Relaxed structures: Pm-3m VTc(100) on Fm-3m Cu(111)

3 cells of VTc(100) on 5 of Cu(111), with [011] along [1-21]; the film is strained by +2.9% and −0.9% in the plane and −0.2% along its normal. The learned potential PET-MAD placed the film on the substrate, for up to three pairs of terminations. DFT then relaxed up to 6 Å on each side of the interface, with the rest of the substrate held and the rest of the film rigid, and the same atoms of each slab alone.

The interface (30 Cu, 12 Tc and 12 V atoms), relaxed in r2SCAN+rVV10:
54
Lattice="0 4.3716 0 -6.3098 -2.1858 0 0 0 35.84" pbc="T T F"
Cu -5.047 -1.462 6.689
Cu -3.785 0.724 6.689
Cu -1.261 0.724 6.689
Cu -2.523 2.909 6.689
Cu 0.001 2.909 6.689
Cu -3.786 -0.734 8.716
Cu -5.048 1.452 8.716
Cu -2.524 1.452 8.716
Cu 0 1.452 8.716
Cu -1.262 3.638 8.716
Cu -6.305 -2.184 10.748
Cu -5.043 0.002 10.748
Cu -2.519 0.002 10.748
Cu -3.781 2.188 10.748
Cu -1.257 2.188 10.748
Cu -5.051 -1.455 12.798
Cu -3.788 0.733 12.815
Cu -1.266 0.735 12.791
Cu -2.525 2.916 12.803
Cu 0 2.922 12.789
Cu -3.781 -0.75 14.849
Cu -0.004 1.484 14.822
Cu -1.249 3.671 14.827
Cu -5.053 1.467 14.861
Cu -2.512 1.463 14.866
Cu -2.53 -0.054 16.879
Cu -5.036 -0.041 16.866
Cu -0.019 0.094 16.903
Cu -1.233 2.272 16.899
Cu -3.779 2.059 16.96
Tc -3.822 -0.945 19.047
Tc -5.931 1.023 19.047
Tc -1.714 1.049 19.054
V -5.929 -1.08 20.369
V -3.822 1.151 20.362
V -1.712 3.296 20.37
Tc -3.82 -1.064 21.948
Tc -5.926 1.12 21.948
Tc -1.717 1.121 21.949
V -5.924 -1.066 23.365
V -3.821 1.127 23.36
V -1.719 3.307 23.364
Tc -3.822 -1.064 24.914
Tc -5.925 1.122 24.914
Tc -1.718 1.122 24.914
V -5.925 -1.062 26.345
V -3.822 1.123 26.345
V -1.719 3.309 26.345
Tc -3.825 -1.064 27.937
Tc -5.928 1.122 27.937
Tc -1.721 1.122 27.937
V -5.921 -1.061 29.194
V -3.818 1.125 29.194
V -1.714 3.31 29.194

The strained slab of Pm-3m VTc(100) alone (12 Tc and 12 V atoms), relaxed in r2SCAN+rVV10:
24
Lattice="0 4.3716 0 -6.3098 -2.1858 0 0 0 24" pbc="T T F"
Tc -3.816 -1.089 6.953
Tc -5.92 1.097 6.953
Tc -1.713 1.093 6.953
V -5.921 -1.06 8.213
V -3.817 1.126 8.213
V -1.714 3.312 8.213
Tc -3.817 -1.065 9.812
Tc -5.92 1.121 9.812
Tc -1.714 1.121 9.812
V -5.921 -1.065 11.218
V -3.818 1.121 11.218
V -1.715 3.307 11.218
Tc -3.818 -1.065 12.777
Tc -5.921 1.121 12.777
Tc -1.714 1.121 12.777
V -5.921 -1.063 14.208
V -3.818 1.122 14.208
V -1.715 3.308 14.208
Tc -3.821 -1.065 15.801
Tc -5.924 1.121 15.801
Tc -1.717 1.121 15.801
V -5.917 -1.062 17.057
V -3.814 1.124 17.057
V -1.711 3.309 17.057

The interface (30 Cu, 12 Tc and 12 V atoms), relaxed in r2SCAN+rVV10:
54
Lattice="0 4.3716 0 -6.3098 -2.1858 0 0 0 35.84" pbc="T T F"
Cu -5.047 -1.462 6.666
Cu -3.785 0.724 6.666
Cu -1.261 0.724 6.666
Cu -2.523 2.909 6.666
Cu 0.001 2.909 6.666
Cu -3.786 -0.734 8.694
Cu -5.048 1.452 8.694
Cu -2.524 1.452 8.694
Cu 0 1.452 8.694
Cu -1.262 3.638 8.694
Cu -6.305 -2.184 10.726
Cu -5.043 0.002 10.726
Cu -2.519 0.002 10.726
Cu -3.781 2.188 10.726
Cu -1.257 2.188 10.726
Cu -5.052 -1.434 12.736
Cu -3.772 0.731 12.763
Cu -1.285 0.702 12.81
Cu -2.512 2.886 12.81
Cu -0.024 2.92 12.761
Cu -5.046 1.506 14.702
Cu -3.757 -0.717 14.775
Cu -0.028 1.472 14.766
Cu -1.287 3.602 14.941
Cu -2.5 1.416 14.958
Cu -5.053 0.089 16.633
Cu -6.271 -2.118 16.782
Cu -3.845 2.252 16.803
Cu -2.633 0.022 17.273
Cu -1.159 2.209 17.252
V -5.032 -0.08 18.985
V -0.783 -0.036 19.036
V -2.964 2.159 19.04
Tc -2.922 -0.044 20.345
Tc -0.826 2.141 20.346
Tc -5.029 2.138 20.384
V -5.029 -0.048 21.933
V -0.824 -0.048 21.935
V -2.924 2.136 21.936
Tc -2.927 -0.05 23.346
Tc -0.821 2.136 23.346
Tc -5.029 2.136 23.351
V -5.029 -0.049 24.898
V -0.823 -0.049 24.898
V -2.926 2.137 24.898
Tc -2.924 -0.047 26.335
Tc -5.027 2.139 26.335
Tc -0.821 2.139 26.335
V -5.028 -0.047 27.934
V -0.821 -0.047 27.934
V -2.925 2.139 27.934
Tc -2.921 -0.044 29.207
Tc -5.024 2.141 29.207
Tc -0.817 2.141 29.207

The strained slab of Pm-3m VTc(100) alone (12 Tc and 12 V atoms), relaxed in r2SCAN+rVV10:
24
Lattice="0 4.3716 0 -6.3098 -2.1858 0 0 0 24" pbc="T T F"
V -5.028 -0.072 6.91
V -0.821 -0.072 6.91
V -2.925 2.113 6.91
Tc -2.924 -0.072 8.194
Tc -5.027 2.113 8.194
Tc -0.821 2.113 8.194
V -5.028 -0.072 9.787
V -0.821 -0.072 9.787
V -2.924 2.114 9.787
Tc -2.924 -0.072 11.196
Tc -5.028 2.114 11.196
Tc -0.821 2.114 11.196
V -5.028 -0.072 12.748
V -0.821 -0.072 12.748
V -2.925 2.113 12.748
Tc -2.922 -0.071 14.185
Tc -5.026 2.115 14.185
Tc -0.819 2.115 14.185
V -5.026 -0.071 15.785
V -0.82 -0.071 15.785
V -2.923 2.115 15.785
Tc -2.919 -0.068 17.057
Tc -5.022 2.118 17.057
Tc -0.816 2.118 17.057
